Relaxed structures from a DFT study of Sr in place of Hf paired with a vacancy of O at the 180° domain wall on (100) in polar orthorhombic (Pca21) HfO2

They can include metastable forms and reference structures, such as a clean host or a free molecule. Learned potentials proposed many of the starting structures, and made any amorphous part.

The defect with the wall at one place (Hf63O127Sr), relaxed in r2SCAN+rVV10:
191
Lattice="5.0433 5.0175 0 -5.0433 5.0175 0 -0.0796 -0.0986 41.7542" pbc="T T T"
Hf 0.097 4.909 0.182
Hf 0.097 9.926 0.181
O -2.797 5.756 0.614
O 2.245 5.757 0.614
O -1.241 3.389 1.262
O -1.242 8.407 1.263
O 1.278 3.576 1.367
O 1.278 8.594 1.367
O -0.477 0.771 1.948
O -0.477 5.789 1.949
Hf -2.41 4.872 2.446
Hf 2.633 4.871 2.446
Hf 0.065 2.548 2.785
Hf 0.065 7.566 2.785
O -3.086 6.61 3.241
O 1.957 6.611 3.241
O -1.173 3.928 3.854
O 3.87 3.928 3.854
O -3.701 3.911 3.977
O 1.342 3.911 3.976
O -0.596 1.572 4.528
O -0.596 6.589 4.528
Hf -2.443 2.549 5.044
Hf -2.443 7.566 5.044
Hf 0.081 4.875 5.39
Hf 0.081 9.892 5.39
O -3.117 5.85 5.876
O 1.926 5.85 5.876
O -1.183 3.503 6.442
O -1.183 8.52 6.442
O 1.338 3.506 6.586
O 1.338 8.524 6.586
O -0.597 0.835 7.141
O -0.597 5.853 7.141
Hf -2.445 4.88 7.654
Hf 2.599 4.88 7.654
Hf 0.078 2.55 7.998
Hf 0.078 7.568 7.998
O -3.116 6.599 8.489
O 1.927 6.599 8.488
O -1.185 3.924 9.047
O 3.858 3.924 9.047
O -3.709 3.927 9.185
O 1.335 3.927 9.185
O -0.588 1.587 9.768
O -0.588 6.605 9.768
Hf -2.446 2.558 10.262
Hf -2.446 7.575 10.262
Hf 0.082 4.881 10.604
Hf 0.082 9.899 10.604
O -3.091 5.831 11.076
O 1.952 5.831 11.075
O -1.196 3.535 11.657
O -1.196 8.553 11.657
O 1.324 3.491 11.766
O 1.324 8.508 11.765
O -0.499 0.799 12.429
O -0.499 5.816 12.429
Hf -2.456 4.898 12.862
Hf 2.587 4.898 12.862
Hf 0.102 2.577 13.191
Hf 0.102 7.595 13.191
O -2.824 6.743 13.573
O 2.219 6.743 13.573
O -1.296 3.801 14.317
O 3.748 3.802 14.316
O -3.819 4.14 14.315
O 1.225 4.139 14.319
O 0.235 1.726 15.061
O 0.234 6.741 15.059
Hf 2.351 2.579 15.461
Hf 2.352 7.597 15.46
Hf -0.136 4.9 15.79
Hf 4.907 4.901 15.79
O -2.091 5.817 16.199
O 2.953 5.819 16.203
O 1.127 3.494 16.876
O 1.126 8.514 16.864
O -1.397 3.541 16.98
O -1.398 8.558 16.973
O 0.5 0.827 17.556
O 0.5 5.839 17.554
Hf -2.675 4.889 18.047
Hf 2.369 4.888 18.048
Hf -0.148 2.567 18.395
Hf -0.148 7.581 18.386
O -2.009 6.619 18.862
O 3.039 6.616 18.864
O -3.932 3.938 19.429
O 1.114 3.944 19.465
O -1.408 3.935 19.598
O 3.634 3.942 19.577
O 0.528 1.599 20.149
O 0.521 6.598 20.138
Hf 2.373 2.567 20.65
Hf 2.363 7.588 20.651
Hf -0.151 4.893 21.016
Hf 4.888 4.904 20.992
O -1.991 5.872 21.494
O 3.052 5.888 21.51
O 1.089 8.55 21.991
O 1.114 3.509 22.093
O -1.415 8.525 22.148
O -1.429 3.522 22.219
O 0.492 0.841 22.794
O 0.545 5.869 22.762
Hf -2.698 4.864 23.257
Hf 2.398 4.896 23.264
Hf -0.141 2.602 23.649
Hf -0.203 7.559 23.573
O -1.99 6.51 24.148
O 3.103 6.553 24.234
O -3.878 3.767 24.54
O 3.547 3.827 24.673
O 1.113 4.128 24.742
O -1.419 3.935 24.873
O 0.618 1.857 25.35
O 0.337 6.692 25.506
Hf 2.405 2.559 25.864
Hf 2.27 7.589 25.888
Sr 4.83 4.974 26.144
Hf -0.14 4.873 26.22
O -2.204 5.799 26.818
O 2.633 5.86 26.839
O 1.094 3.368 27.447
O -1.371 3.432 27.461
O 1.163 8.535 27.512
O -1.484 8.492 27.573
O 0.303 5.71 28.141
Hf -2.512 4.751 28.547
Hf 2.32 4.855 28.531
Hf -0.172 7.565 28.856
Hf -0.145 2.71 28.998
O -2.043 6.541 29.426
O 3.163 6.545 29.404
O -3.882 3.952 29.974
O -1.35 3.905 30.122
O 1.138 3.949 30.06
O 3.665 3.862 30.137
O 0.577 1.493 30.493
O 0.569 6.596 30.663
Hf 2.415 2.509 31.159
Hf 2.38 7.517 31.171
Hf -0.112 9.851 31.495
Hf -0.088 4.901 31.577
O -1.932 5.838 32.039
O 3.082 5.831 32.021
O 1.146 3.469 32.586
O 1.148 8.496 32.578
O -1.376 3.488 32.714
O -1.366 8.506 32.727
O 0.579 0.838 33.216
O 0.589 5.843 33.288
Hf 2.425 4.845 33.794
Hf -2.637 4.856 33.782
Hf -0.115 2.528 34.124
Hf -0.117 7.554 34.14
O -1.954 6.569 34.635
O 3.094 6.564 34.633
O -3.903 3.908 35.178
O 1.145 3.902 35.182
O -1.377 3.902 35.323
O 3.668 3.9 35.334
O 0.566 1.546 35.873
O 0.562 6.575 35.892
Hf -2.639 2.532 36.394
Hf 2.401 2.529 36.397
Hf -0.118 4.86 36.741
Hf -0.116 9.88 36.747
O -1.964 5.832 37.241
O 3.081 5.836 37.242
O 1.139 3.493 37.791
O 1.141 8.513 37.791
O -1.387 3.48 37.915
O -1.388 8.498 37.918
O 0.527 0.801 38.523
O 0.524 5.814 38.525
Hf -2.624 4.856 39.003
Hf 2.417 4.856 39.003
Hf -0.154 2.535 39.341
Hf -0.154 7.551 39.34
O -2.088 6.637 39.819
O 2.955 6.638 39.819
O -3.838 3.827 40.402
O 1.206 3.827 40.402
O -1.317 4.019 40.506
O 3.726 4.019 40.506
O 0.229 1.645 41.154
O 0.228 6.664 41.155
Hf -2.658 2.494 41.606
Hf 2.386 2.494 41.606

The defect with the wall at one place (Hf63O127Sr), relaxed in r2SCAN+rVV10:
191
Lattice="5.0433 5.0175 0 -5.0433 5.0175 0 -0.0796 -0.0986 41.7542" pbc="T T T"
Hf -4.951 4.932 0.155
Hf 0.092 4.931 0.156
O -2.8 5.781 0.589
O 2.244 5.781 0.589
O -1.242 3.413 1.237
O -1.242 8.43 1.235
O 1.278 3.6 1.342
O 1.277 8.618 1.341
O -0.477 0.796 1.923
O -0.477 5.813 1.923
Hf -2.407 4.894 2.42
Hf 2.636 4.895 2.42
Hf 0.069 2.571 2.759
Hf 0.069 7.589 2.759
O -3.083 6.633 3.217
O 1.961 6.633 3.217
O -1.166 3.952 3.829
O 3.877 3.952 3.825
O -3.694 3.934 3.951
O 1.35 3.932 3.953
O -0.59 1.595 4.501
O -0.59 6.611 4.5
Hf -2.433 2.572 5.019
Hf -2.433 7.589 5.018
Hf 0.092 4.898 5.365
Hf 0.093 9.917 5.364
O -3.108 5.875 5.855
O 1.934 5.875 5.852
O -1.169 3.525 6.42
O -1.168 8.544 6.408
O 1.354 3.533 6.568
O 1.354 8.549 6.561
O -0.587 0.864 7.11
O -0.588 5.878 7.107
Hf -2.426 4.901 7.63
Hf 2.618 4.902 7.629
Hf 0.095 2.573 7.976
Hf 0.095 7.587 7.968
O -3.11 6.613 8.472
O 1.939 6.616 8.47
O -1.163 3.948 9.035
O 3.883 3.942 8.999
O 1.358 3.945 9.183
O -3.684 3.951 9.162
O -0.589 1.601 9.727
O -0.582 6.6 9.715
Hf -2.426 2.575 10.235
Hf -2.416 7.596 10.236
Hf -4.937 4.915 10.575
Hf 0.101 4.903 10.598
O -3.108 5.9 11.102
O 1.934 5.884 11.086
O -1.138 8.562 11.569
O -1.162 3.52 11.673
O 1.366 8.535 11.734
O 1.38 3.531 11.804
O -0.598 5.88 12.344
O -0.546 0.853 12.376
Hf -2.448 4.904 12.849
Hf 2.649 4.872 12.842
Hf 0.092 2.611 13.233
Hf 0.155 7.566 13.157
O 1.939 6.517 13.734
O -3.156 6.56 13.821
O -1.214 8.792 14.122
O -3.595 3.835 14.258
O -1.161 4.136 14.324
O 1.37 3.942 14.458
O -0.669 1.865 14.934
O -0.386 6.7 15.09
Hf -2.456 2.566 15.449
Hf -2.319 7.597 15.473
Sr -4.878 4.983 15.727
Hf 0.091 4.88 15.804
O 2.153 5.806 16.401
O -2.678 5.866 16.422
O -1.144 3.376 17.031
O 1.32 3.437 17.045
O -1.212 8.544 17.096
O 1.434 8.499 17.155
O -0.351 5.717 17.727
Hf 2.462 4.758 18.13
Hf -2.37 4.862 18.115
Hf 0.123 7.573 18.44
Hf 0.095 2.717 18.583
O -3.211 6.554 18.986
O 2 6.552 19.006
O -1.188 3.957 19.645
O 3.833 3.96 19.558
O -3.716 3.872 19.716
O 1.299 3.915 19.703
O -0.62 1.505 20.089
O -0.612 6.607 20.255
Hf -2.466 2.518 20.743
Hf -2.431 7.524 20.753
Hf 0.065 9.857 21.08
Hf 0.041 4.907 21.162
O -3.119 5.83 21.598
O 1.892 5.837 21.617
O -1.196 3.475 22.171
O -1.198 8.502 22.163
O 1.325 3.488 22.284
O 1.315 8.508 22.3
O -0.609 0.83 22.825
O -0.617 5.835 22.897
Hf -2.472 4.848 23.376
Hf 2.589 4.858 23.364
Hf 0.07 2.536 23.706
Hf 0.073 7.563 23.721
O -3.107 6.599 24.187
O 1.94 6.603 24.191
O -1.204 3.888 24.77
O 3.842 3.894 24.765
O -3.73 3.927 24.881
O 1.316 3.929 24.869
O -0.512 1.6 25.527
O -0.511 6.627 25.546
Hf -2.461 2.524 25.972
Hf -2.465 7.542 25.969
Hf -4.949 4.849 26.306
Hf 0.1 4.848 26.299
O -2.838 5.701 26.684
O 2.213 5.698 26.684
O 1.221 3.287 27.426
O -1.299 3.626 27.425
O 1.223 8.306 27.43
O -1.301 8.642 27.425
O 0.221 0.688 28.171
O 0.228 5.703 28.17
Hf -2.691 4.851 28.57
Hf 2.353 4.852 28.571
Hf -0.137 2.532 28.901
Hf -0.136 7.546 28.899
O -2.093 6.633 29.31
O 2.949 6.634 29.311
O -3.915 3.942 29.98
O 1.129 3.941 29.981
O -1.394 3.894 30.086
O 3.649 3.893 30.086
O 0.502 1.598 30.666
O 0.502 6.615 30.666
Hf -2.671 2.55 31.158
Hf 2.373 2.55 31.158
Hf -0.141 4.873 31.501
Hf 4.902 4.873 31.5
O -2 5.84 31.971
O 3.043 5.84 31.971
O 1.123 3.5 32.561
O 1.122 8.518 32.561
O -1.401 3.507 32.697
O -1.4 8.525 32.697
O 0.531 0.831 33.252
O 0.531 5.849 33.252
Hf -2.662 4.878 33.764
Hf 2.382 4.878 33.764
Hf -0.139 2.549 34.108
Hf -0.139 7.566 34.108
O -1.987 6.596 34.598
O 3.057 6.596 34.598
O -3.92 3.924 35.159
O 1.123 3.925 35.159
O -1.397 3.925 35.303
O 3.646 3.925 35.303
O 0.538 1.578 35.864
O 0.538 6.596 35.864
Hf -2.66 2.556 36.371
Hf 2.383 2.556 36.371
Hf -0.135 4.882 36.718
Hf 4.908 4.882 36.718
O -1.982 5.856 37.212
O 3.061 5.856 37.212
O 1.125 3.517 37.768
O 1.125 8.534 37.768
O -1.402 3.502 37.891
O -1.402 8.52 37.891
O 0.511 0.82 38.499
O 0.511 5.837 38.499
Hf -2.637 4.88 38.977
Hf 2.406 4.88 38.977
Hf -0.164 2.557 39.316
Hf -0.164 7.575 39.316
O -2.098 6.661 39.792
O 2.945 6.661 39.791
O -3.845 3.849 40.377
O 1.198 3.849 40.377
O -1.325 4.043 40.48
O 3.719 4.043 40.48
O 0.22 1.668 41.129
O 0.221 6.686 41.129
Hf -2.661 2.518 41.581
Hf 2.382 2.518 41.581

The defect with the wall at one place (Hf63O127Sr), relaxed in r2SCAN+rVV10:
191
Lattice="5.0433 5.0175 0 -5.0433 5.0175 0 -0.0796 -0.0986 41.7542" pbc="T T T"
Hf 0.089 4.917 0.169
Hf 0.089 9.934 0.17
O -2.804 5.764 0.602
O 2.24 5.764 0.602
O -1.249 3.396 1.251
O -1.249 8.414 1.251
O 1.271 3.584 1.355
O 1.271 8.601 1.355
O -0.484 0.778 1.937
O -0.484 5.796 1.937
Hf -2.417 4.879 2.434
Hf 2.627 4.879 2.434
Hf 0.058 2.556 2.773
Hf 0.058 7.573 2.773
O -3.092 6.618 3.229
O 1.951 6.618 3.229
O -1.18 3.935 3.842
O 3.864 3.935 3.842
O -3.708 3.918 3.964
O 1.335 3.918 3.964
O -0.602 1.579 4.516
O -0.602 6.597 4.516
Hf -2.45 2.555 5.032
Hf -2.45 7.573 5.032
Hf 0.075 4.881 5.378
Hf 0.075 9.899 5.378
O -3.124 5.856 5.864
O 1.92 5.856 5.864
O -1.189 3.509 6.431
O -1.189 8.526 6.43
O 1.332 3.513 6.574
O 1.332 8.53 6.573
O -0.603 0.841 7.129
O -0.602 5.859 7.129
Hf -2.451 4.885 7.641
Hf 2.592 4.886 7.642
Hf 0.072 2.556 7.986
Hf 0.072 7.574 7.985
O -3.121 6.605 8.476
O 1.921 6.605 8.476
O -1.191 3.93 9.035
O 3.852 3.93 9.035
O -3.715 3.934 9.171
O 1.329 3.931 9.174
O -0.592 1.593 9.756
O -0.594 6.611 9.755
Hf -2.453 2.563 10.25
Hf -2.452 7.581 10.25
Hf 0.077 4.887 10.592
Hf 0.076 9.904 10.591
O -3.098 5.837 11.063
O 1.95 5.834 11.061
O -1.201 3.539 11.647
O -1.203 8.56 11.643
O 1.317 8.509 11.748
O 1.318 3.498 11.759
O -0.505 0.807 12.421
O -0.503 5.82 12.412
Hf -2.46 4.902 12.846
Hf 2.58 4.904 12.853
Hf 0.1 2.582 13.182
Hf 0.091 7.601 13.178
O 2.211 6.746 13.562
O -2.822 6.75 13.556
O -1.298 3.804 14.31
O 3.743 3.815 14.298
O -3.826 4.147 14.285
O 1.222 4.145 14.325
O 0.218 6.729 15.04
O 0.247 1.739 15.061
Hf 2.343 2.579 15.449
Hf 2.341 7.607 15.441
Hf -0.145 4.899 15.794
Hf 4.903 4.911 15.774
O -2.103 5.815 16.189
O 2.959 5.843 16.208
O 1.099 8.524 16.801
O 1.129 3.487 16.906
O -1.405 8.543 16.913
O -1.416 3.537 16.983
O 0.456 0.811 17.594
O 0.509 5.84 17.557
Hf -2.7 4.857 18.031
Hf 2.395 4.894 18.034
Hf -0.198 7.566 18.344
Hf -0.141 2.602 18.422
O -2.012 6.527 18.888
O 3.083 6.568 18.981
O -3.874 3.773 19.325
O 3.553 3.831 19.44
O 1.125 4.13 19.525
O -1.413 3.941 19.639
O 0.607 1.867 20.131
O 0.328 6.697 20.276
Hf 2.405 2.563 20.63
Hf 2.273 7.593 20.659
Sr 4.834 4.975 20.917
Hf -0.133 4.874 20.99
O -2.209 5.8 21.581
O 2.629 5.858 21.601
O -1.367 3.434 22.227
O 1.099 3.37 22.22
O -1.482 8.493 22.34
O 1.167 8.533 22.282
O 0.304 5.711 22.91
Hf -2.509 4.754 23.314
Hf 2.322 4.857 23.299
Hf -0.17 7.566 23.624
Hf -0.142 2.713 23.767
O -2.043 6.544 24.193
O 3.165 6.548 24.17
O -3.88 3.956 24.741
O 1.14 3.953 24.829
O -1.348 3.907 24.89
O 3.667 3.864 24.905
O 0.579 1.497 25.262
O 0.571 6.6 25.431
Hf 2.417 2.512 25.928
Hf 2.383 7.52 25.938
Hf -0.086 4.904 26.344
Hf -0.11 9.854 26.262
O -1.928 5.842 26.808
O 3.085 5.835 26.789
O 1.15 8.499 27.345
O 1.148 3.471 27.354
O -1.375 3.492 27.483
O -1.364 8.511 27.497
O 0.583 0.841 27.981
O 0.593 5.846 28.054
Hf 2.426 4.848 28.563
Hf -2.636 4.859 28.551
Hf -0.111 2.53 28.891
Hf -0.114 7.556 28.907
O -1.947 6.568 29.405
O 3.1 6.563 29.403
O -3.901 3.91 29.946
O 1.147 3.905 29.95
O -1.376 3.9 30.098
O 3.67 3.898 30.108
O 0.576 1.545 30.632
O 0.572 6.574 30.651
Hf -2.634 2.532 31.166
Hf 2.405 2.529 31.169
Hf -0.116 4.864 31.506
Hf -0.114 9.884 31.513
O -1.954 5.839 32.012
O 3.092 5.842 32.013
O 1.141 3.492 32.556
O 1.144 8.511 32.557
O -1.378 3.493 32.71
O -1.379 8.512 32.712
O 0.567 0.829 33.255
O 0.564 5.843 33.257
Hf -2.638 4.864 33.778
Hf 2.403 4.865 33.778
Hf -0.122 2.535 34.12
Hf -0.122 7.55 34.119
O -1.962 6.578 34.62
O 3.081 6.578 34.62
O -3.906 3.908 35.165
O 1.137 3.907 35.166
O -1.383 3.91 35.316
O 3.66 3.91 35.317
O 0.555 1.56 35.874
O 0.556 6.578 35.875
Hf -2.648 2.541 36.385
Hf 2.396 2.541 36.385
Hf -0.125 4.869 36.731
Hf -0.125 9.886 36.731
O -1.971 5.842 37.229
O 3.072 5.842 37.229
O 1.133 3.503 37.779
O 1.133 8.52 37.778
O -1.395 3.488 37.905
O -1.395 8.506 37.905
O 0.518 0.806 38.513
O 0.518 5.824 38.513
Hf -2.633 4.865 38.991
Hf 2.411 4.865 38.991
Hf -0.161 2.542 39.329
Hf -0.161 7.56 39.329
O -2.095 6.646 39.807
O 2.948 6.646 39.807
O -3.845 3.835 40.39
O 1.198 3.835 40.39
O -1.324 4.027 40.494
O 3.719 4.027 40.494
O 0.222 1.654 41.143
O 0.222 6.671 41.143
Hf -2.665 2.502 41.594
Hf 2.378 2.502 41.594

The defect with the wall at one place (Hf63O127Sr), relaxed in r2SCAN+rVV10:
191
Lattice="5.0433 5.0175 0 -5.0433 5.0175 0 -0.0796 -0.0986 41.7542" pbc="T T T"
Hf 0.09 4.916 0.169
Hf 0.089 9.934 0.169
O -2.806 5.763 0.602
O 2.238 5.763 0.602
O -1.249 3.395 1.25
O -1.249 8.412 1.25
O 1.27 3.582 1.355
O 1.27 8.6 1.355
O -0.485 0.777 1.936
O -0.485 5.794 1.936
Hf -2.417 4.876 2.433
Hf 2.627 4.876 2.433
Hf 0.058 2.553 2.772
Hf 0.058 7.571 2.772
O -3.094 6.614 3.229
O 1.949 6.614 3.229
O -1.18 3.932 3.841
O 3.864 3.932 3.841
O -3.708 3.915 3.965
O 1.336 3.914 3.965
O -0.604 1.575 4.514
O -0.604 6.592 4.514
Hf -2.45 2.551 5.031
Hf -2.45 7.569 5.032
Hf 0.075 4.878 5.378
Hf 0.075 9.896 5.377
O -3.127 5.854 5.865
O 1.917 5.854 5.865
O -1.189 3.505 6.429
O -1.189 8.522 6.429
O 1.333 3.511 6.577
O 1.333 8.528 6.576
O -0.608 0.839 7.123
O -0.608 5.857 7.122
Hf -2.45 4.881 7.642
Hf 2.593 4.881 7.642
Hf 0.07 2.55 7.985
Hf 0.069 7.568 7.984
O -3.129 6.595 8.48
O 1.912 6.594 8.481
O -1.19 3.925 9.034
O 3.852 3.924 9.034
O -3.714 3.925 9.181
O 1.33 3.923 9.185
O -0.608 1.577 9.736
O -0.61 6.594 9.736
Hf -2.454 2.554 10.251
Hf -2.454 7.571 10.251
Hf 0.073 4.885 10.595
Hf 0.071 9.9 10.593
O -3.129 5.853 11.085
O 1.921 5.853 11.088
O -1.192 3.514 11.642
O -1.192 8.532 11.641
O 1.33 3.513 11.789
O 1.326 8.521 11.779
O -0.598 0.836 12.365
O -0.594 5.853 12.36
Hf -2.454 4.882 12.857
Hf 2.593 4.881 12.861
Hf 0.078 2.557 13.201
Hf 0.07 7.576 13.202
O -3.091 6.63 13.664
O 1.936 6.622 13.679
O 3.842 3.901 14.249
O -1.197 3.913 14.255
O -3.731 3.962 14.346
O 1.323 3.946 14.383
O -0.492 1.64 15.026
O -0.526 6.619 15.029
Hf -2.459 2.558 15.443
Hf -2.472 7.551 15.464
Hf -4.959 4.869 15.793
Hf 0.118 4.869 15.803
O -2.894 5.726 16.183
O 2.25 5.731 16.175
O -1.304 3.659 16.92
O 1.206 8.311 16.861
O -1.296 8.626 16.875
O 1.235 3.311 16.971
O 0.153 0.698 17.705
O 0.259 5.714 17.676
Hf -2.701 4.824 18.048
Hf 2.388 4.881 18.066
Hf -0.137 2.577 18.423
Hf -0.17 7.553 18.362
O -2.109 6.551 18.843
O 2.969 6.625 18.931
O -3.867 3.801 19.36
O 3.57 3.805 19.438
O -1.395 3.935 19.63
O 1.163 4.144 19.567
O 0.552 1.906 20.169
O 0.303 6.713 20.298
Hf 2.393 2.565 20.628
Hf 2.275 7.607 20.673
Sr 4.837 4.971 20.919
Hf -0.129 4.874 20.992
O -2.234 5.795 21.572
O 2.631 5.863 21.593
O -1.367 3.446 22.228
O 1.102 3.378 22.233
O -1.484 8.496 22.338
O 1.165 8.536 22.291
O 0.3 5.716 22.912
Hf -2.513 4.763 23.316
Hf 2.322 4.861 23.297
Hf -0.174 7.572 23.626
Hf -0.144 2.721 23.77
O -2.046 6.551 24.192
O 3.162 6.556 24.168
O -3.882 3.965 24.744
O 1.139 3.962 24.833
O -1.35 3.915 24.892
O 3.665 3.871 24.904
O 0.576 1.505 25.265
O 0.568 6.608 25.433
Hf 2.415 2.52 25.929
Hf 2.38 7.526 25.939
Hf -0.088 4.91 26.346
Hf -0.112 9.861 26.264
O -1.931 5.848 26.808
O 3.083 5.841 26.789
O 1.148 8.504 27.347
O 1.146 3.477 27.356
O -1.377 3.498 27.484
O -1.366 8.517 27.498
O 0.581 0.846 27.983
O 0.591 5.851 28.055
Hf -2.638 4.864 28.552
Hf 2.424 4.853 28.564
Hf -0.113 2.535 28.892
Hf -0.115 7.562 28.908
O -1.949 6.573 29.405
O 3.099 6.569 29.403
O -3.902 3.915 29.947
O 1.146 3.91 29.951
O -1.377 3.904 30.098
O 3.668 3.902 30.108
O 0.574 1.55 30.632
O 0.57 6.579 30.651
Hf -2.636 2.536 31.166
Hf 2.404 2.533 31.169
Hf -0.117 4.869 31.507
Hf -0.116 9.888 31.513
O -1.956 5.843 32.013
O 3.09 5.846 32.013
O 1.14 3.495 32.557
O 1.142 8.515 32.557
O -1.38 3.497 32.71
O -1.381 8.515 32.712
O 0.566 0.833 33.255
O 0.563 5.846 33.258
Hf -2.639 4.867 33.778
Hf 2.402 4.868 33.778
Hf -0.123 2.538 34.12
Hf -0.123 7.554 34.119
O -1.963 6.581 34.62
O 3.08 6.581 34.62
O -3.908 3.91 35.166
O 1.136 3.91 35.167
O -1.384 3.913 35.316
O 3.658 3.913 35.317
O 0.554 1.562 35.874
O 0.554 6.58 35.875
Hf -2.649 2.543 36.385
Hf 2.395 2.543 36.385
Hf -0.126 4.87 36.731
Hf -0.126 9.888 36.731
O -1.972 5.843 37.228
O 3.071 5.843 37.228
O 1.131 3.504 37.778
O 1.131 8.522 37.778
O -1.396 3.489 37.904
O -1.396 8.507 37.905
O 0.517 0.807 38.512
O 0.517 5.825 38.513
Hf -2.634 4.865 38.991
Hf 2.41 4.865 38.991
Hf -0.162 2.543 39.329
Hf -0.162 7.56 39.329
O -2.096 6.646 39.806
O 2.947 6.646 39.806
O -3.845 3.834 40.389
O 1.198 3.834 40.389
O -1.325 4.027 40.494
O 3.719 4.027 40.494
O 0.221 1.653 41.142
O 0.221 6.67 41.142
Hf -2.666 2.501 41.594
Hf 2.378 2.501 41.594

The defect with the wall at one place (Hf63O127Sr), relaxed in r2SCAN+rVV10:
191
Lattice="5.0433 5.0175 0 -5.0433 5.0175 0 -0.0796 -0.0986 41.7542" pbc="T T T"
Hf -4.951 4.93 0.169
Hf 0.092 4.93 0.169
O -2.807 5.774 0.602
O 2.236 5.774 0.602
O -1.252 3.406 1.25
O -1.252 8.424 1.25
O 1.267 3.594 1.357
O 1.267 8.611 1.357
O -0.491 0.788 1.935
O -0.491 5.805 1.935
Hf -2.423 4.888 2.434
Hf 2.62 4.888 2.434
Hf 0.049 2.565 2.772
Hf 0.049 7.583 2.772
O -3.106 6.624 3.228
O 1.938 6.624 3.228
O -1.193 3.942 3.842
O 3.85 3.942 3.841
O -3.721 3.925 3.967
O 1.322 3.925 3.967
O -0.621 1.585 4.512
O -0.621 6.602 4.512
Hf -2.467 2.56 5.032
Hf 2.576 2.56 5.032
Hf 0.054 4.887 5.378
Hf 0.054 9.905 5.377
O -3.15 5.866 5.865
O 1.893 5.866 5.865
O -1.213 3.514 6.43
O -1.213 8.532 6.429
O 1.308 3.521 6.58
O 1.308 8.538 6.579
O -0.638 0.849 7.12
O -0.638 5.866 7.12
Hf -2.479 4.891 7.643
Hf 2.564 4.891 7.643
Hf 0.037 2.56 7.984
Hf 0.038 7.577 7.984
O -3.169 6.599 8.482
O 1.875 6.6 8.483
O -1.227 3.932 9.036
O 3.817 3.932 9.032
O -3.749 3.93 9.189
O 1.295 3.929 9.19
O -0.655 1.583 9.728
O -0.656 6.598 9.727
Hf -2.495 2.559 10.254
Hf 2.549 2.559 10.253
Hf 0.024 4.89 10.594
Hf 0.025 9.91 10.593
O -3.184 5.87 11.096
O 1.858 5.869 11.093
O -1.24 3.521 11.646
O -1.239 8.541 11.635
O 1.28 3.521 11.804
O 1.281 8.539 11.797
O -0.669 0.857 12.34
O -0.671 5.871 12.335
Hf -2.507 4.892 12.864
Hf 2.536 4.893 12.863
Hf 0.011 2.563 13.209
Hf 0.012 7.577 13.2
O -3.201 6.598 13.708
O 1.85 6.605 13.703
O 3.794 3.926 14.231
O -1.254 3.931 14.264
O -3.776 3.942 14.401
O 1.267 3.934 14.417
O -0.679 6.585 14.943
O -0.683 1.586 14.963
Hf -2.525 2.56 15.469
Hf 2.53 2.562 15.468
Hf 0 4.888 15.831
Hf 0.008 9.918 15.809
O -3.213 5.886 16.339
O 1.838 5.864 16.315
O -1.244 8.556 16.8
O -1.27 3.51 16.893
O 1.269 3.502 17.033
O 1.251 8.511 16.971
O -0.654 0.833 17.642
O -0.699 5.877 17.573
Hf -2.557 4.881 18.084
Hf 2.536 4.854 18.066
Hf 0.037 7.56 18.4
Hf -0.022 2.597 18.47
O 1.826 6.515 18.969
O -3.265 6.518 19.083
O 3.693 3.727 19.35
O -3.715 3.828 19.498
O -1.259 4.119 19.507
O 1.279 3.926 19.622
O -0.651 1.958 20.284
O -0.602 6.662 20.392
Hf 2.532 2.543 20.718
Hf -2.526 2.59 20.672
Hf 0.113 4.894 20.991
Sr -0.041 9.947 20.965
O 2.23 5.712 21.435
O -3.08 5.959 21.884
O 1.174 3.359 22.207
O -1.282 3.73 22.183
O 1.301 8.301 22.315
O -1.403 8.573 22.375
O 0.268 5.692 22.968
Hf 2.333 4.885 23.301
Hf -2.54 4.806 23.366
Hf -0.098 7.56 23.648
Hf -0.077 2.729 23.703
O 3.275 6.558 23.986
O -1.916 6.546 24.256
O -3.835 3.973 24.755
O 1.204 3.957 24.804
O -1.284 3.867 24.917
O 3.726 3.886 24.932
O 0.643 1.52 25.233
O 0.704 6.59 25.419
Hf 2.475 2.538 25.925
Hf -2.591 2.544 25.955
Hf -0.038 4.919 26.323
Hf -0.055 9.893 26.257
O -1.861 5.869 26.823
O 3.162 5.875 26.762
O 1.195 3.506 27.341
O 1.213 8.522 27.332
O -1.321 3.522 27.505
O -1.31 8.547 27.51
O 0.646 0.871 27.98
O 0.652 5.876 28.04
Hf -2.581 4.886 28.557
Hf 2.472 4.875 28.558
Hf -0.058 2.554 28.891
Hf -0.065 7.575 28.903
O -1.892 6.59 29.413
O 3.153 6.584 29.399
O -3.855 3.93 29.939
O 1.197 3.929 29.943
O -1.329 3.919 30.106
O 3.714 3.921 30.112
O 0.624 1.567 30.632
O 0.621 6.592 30.648
Hf -2.592 2.554 31.165
Hf 2.45 2.554 31.17
Hf -0.076 4.888 31.507
Hf -0.074 9.907 31.51
O -1.912 5.863 32.017
O 3.132 5.865 32.014
O 1.178 3.514 32.554
O 1.181 8.533 32.552
O -1.343 3.515 32.712
O -1.343 8.535 32.715
O 0.603 0.851 33.256
O 0.601 5.866 33.259
Hf -2.606 4.883 33.778
Hf 2.436 4.885 33.778
Hf -0.092 2.554 34.119
Hf -0.092 7.57 34.119
O -1.932 6.597 34.623
O 3.111 6.598 34.622
O -3.88 3.926 35.164
O 1.164 3.926 35.165
O -1.357 3.928 35.318
O 3.686 3.929 35.318
O 0.58 1.577 35.876
O 0.58 6.595 35.876
Hf -2.625 2.559 36.385
Hf 2.418 2.559 36.385
Hf -0.105 4.887 36.731
Hf -0.105 9.905 36.731
O -1.952 5.859 37.231
O 3.091 5.859 37.231
O 1.149 3.519 37.778
O 1.149 8.537 37.778
O -1.379 3.505 37.905
O -1.379 8.523 37.905
O 0.532 0.822 38.515
O 0.532 5.84 38.515
Hf -2.62 4.879 38.991
Hf 2.423 4.879 38.991
Hf -0.151 2.557 39.329
Hf -0.151 7.574 39.329
O -2.086 6.66 39.808
O 2.957 6.66 39.808
O -3.838 3.848 40.389
O 1.205 3.848 40.389
O -1.318 4.041 40.495
O 3.726 4.041 40.495
O 0.227 1.668 41.144
O 0.227 6.685 41.144
Hf -2.665 2.512 41.594
Hf 2.379 2.512 41.594
